Relaxed crystal structures

Hf3Zr5N8 (P-6m2), relaxed in r2SCAN:
{"group": "P-6m2", "cell": {"a": 3.197, "c": 21.485}, "sites": [["Zr", "1e", "2/3", "1/3", 0], ["Zr", "2g", 0, 0, 0.1259], ["Zr", "2g", 0, 0, 0.3753], ["Hf", "2h", "1/3", "2/3", 0.2507], ["Hf", "1f", "2/3", "1/3", 0.5], ["N", "2h", "1/3", "2/3", 0.0661], ["N", "2i", "2/3", "1/3", 0.1864], ["N", "2i", "2/3", "1/3", 0.3149], ["N", "2h", "1/3", "2/3", 0.4358]]}

Hf3Zr5N8 (P-3m1), relaxed in r2SCAN:
{"group": "P-3m1", "cell": {"a": 3.198, "c": 21.547}, "sites": [["Zr", "1a", 0, 0, 0], ["Zr", "2d", "2/3", "1/3", 0.1253], ["Zr", "2d", "1/3", "2/3", 0.3752], ["Hf", "2c", 0, 0, 0.2504], ["Hf", "1b", 0, 0, 0.5], ["N", "2d", "1/3", "2/3", 0.0595], ["N", "2d", "1/3", "2/3", 0.1931], ["N", "2d", "2/3", "1/3", 0.3079], ["N", "2d", "2/3", "1/3", 0.4426]]}

HfZr4C4 (P-1), relaxed in r2SCAN:
{"group": "P-1", "cell": {"a": 5.75, "b": 5.766, "c": 8.786, "alpha": 109.02, "beta": 102.62, "gamma": 99.39}, "sites": [["Hf", "2i", 0.8449, 0.1964, 0.4523], ["Zr", "2i", 0.6659, 0.8222, 0.0549], ["Zr", "2i", 0.9465, 0.4021, 0.1635], ["Zr", "2i", 0.2485, 0.0159, 0.2572], ["Zr", "2i", 0.5615, 0.6032, 0.3585], ["C", "1a", 0, 0, 0], ["C", "1f", 0.5, 0, 0.5], ["C", "2i", 0.604, 0.2006, 0.1971], ["C", "2i", 0.8994, 0.7989, 0.2981], ["C", "2i", 0.1989, 0.3994, 0.3997]]}
